Relaxed surfaces of TaC3Zr2Tc2 (I4/mmm)

Miller indices refer to the conventional cell with roughly a = 3.3 Å, c = 19.4 Å. A slab's termination, or an adsorbate's site, needn't be the most stable one. Unless it was free, the lattice is the bulk crystal's, which may come from another functional.

A (110) slab (15 C, 5 Ta, 10 Tc and 10 Zr atoms), relaxed in r2SCAN:
40
Lattice="4.5632 0 0 -2.2816 9.8983 0 0 0 24.1263" pbc="T T F"
C 0 2.239 7.412
C 2.282 7.659 7.412
C 2.282 0 7.516
Zr 2.282 2.218 7.47
Zr 0 7.68 7.47
Ta 0 0 7.688
Tc 0 4.322 7.727
Tc 2.282 5.576 7.727
C 2.282 2.199 9.725
C 0 7.699 9.725
C 0 0 9.778
Ta 2.282 0 9.823
Zr 0 2.311 9.792
Tc 2.282 4.299 9.821
Tc 0 5.6 9.821
Zr 2.282 7.588 9.792
Ta 0 0 12.063
C 2.282 0 12.063
C 0 2.196 12.063
Zr 2.282 2.284 12.063
Tc 0 4.29 12.063
Tc 2.282 5.608 12.063
Zr 0 7.615 12.063
C 2.282 7.703 12.063
C 0 0 14.348
Ta 2.282 0 14.303
Zr 0 2.311 14.335
Tc 2.282 4.299 14.305
Tc 0 5.6 14.305
Zr 2.282 7.588 14.335
C 2.282 2.199 14.402
C 0 7.699 14.402
Ta 0 0 16.438
Tc 0 4.322 16.399
Tc 2.282 5.576 16.399
C 2.282 0 16.61
C 0 2.239 16.715
Zr 2.282 2.218 16.656
Zr 0 7.68 16.656
C 2.282 7.659 16.715

A (001) slab (6 C, 2 Ta, 4 Tc and 4 Zr atoms), relaxed in r2SCAN with the first 8 atoms held:
16
Lattice="3.2266 0 0 0 3.2266 0 0 0 32.5958" pbc="T T F"
Zr 0 0 12.907
C 1.613 1.613 12.997
C 0 0 15.197
Ta 1.613 1.613 15.197
C 1.613 1.613 17.398
Zr 0 0 17.488
Tc 1.613 1.613 19.499
Tc 0 0 20.794
C 0 0 7.501
Zr 1.613 1.613 7.672
Tc 0 0 9.631
Tc 1.613 1.613 10.886
Zr 1.613 1.613 22.738
C 0 0 22.912
Ta 0 0 24.932
C 1.613 1.613 25.106

A (112) slab (15 C, 5 Ta, 10 Tc and 10 Zr atoms), relaxed in r2SCAN with the first 14 atoms held:
40
Lattice="4.5632 0 0 0 10.1579 0 0 0 25.6646" pbc="T T F"
Ta 0 9.133 10.98
C 2.282 9.133 10.98
C 0 1.12 11.475
Zr 2.282 1.207 11.495
Tc 0 3.167 11.947
Tc 2.282 4.429 12.237
Zr 0 6.389 12.689
C 2.282 6.476 12.709
C 0 8.62 13.204
Ta 2.282 8.62 13.204
C 2.282 0.607 13.698
Zr 0 0.694 13.718
Tc 2.282 2.654 14.17
Tc 0 3.916 14.461
Tc 0 4.462 7.777
Tc 2.282 5.471 8.086
Zr 0 7.49 8.227
C 2.282 7.514 8.166
C 0 9.624 8.774
Ta 2.282 9.603 8.931
Zr 0 1.642 9.233
C 2.282 1.594 9.153
Tc 2.282 3.577 9.726
Tc 0 4.917 10.05
C 0 6.998 10.415
Zr 2.282 6.886 10.494
Zr 2.282 5.85 14.886
C 0 5.935 14.985
Ta 0 8.096 15.372
C 2.282 8.112 15.421
C 0 0.128 16.072
Zr 2.282 0.204 16.055
Tc 0 2.265 16.229
Tc 2.282 3.418 16.501
Zr 0 5.366 17.177
C 2.282 5.335 17.254
Ta 2.282 7.551 17.434
C 0 7.538 17.594
C 2.282 9.497 18.177
Zr 0 9.602 18.181
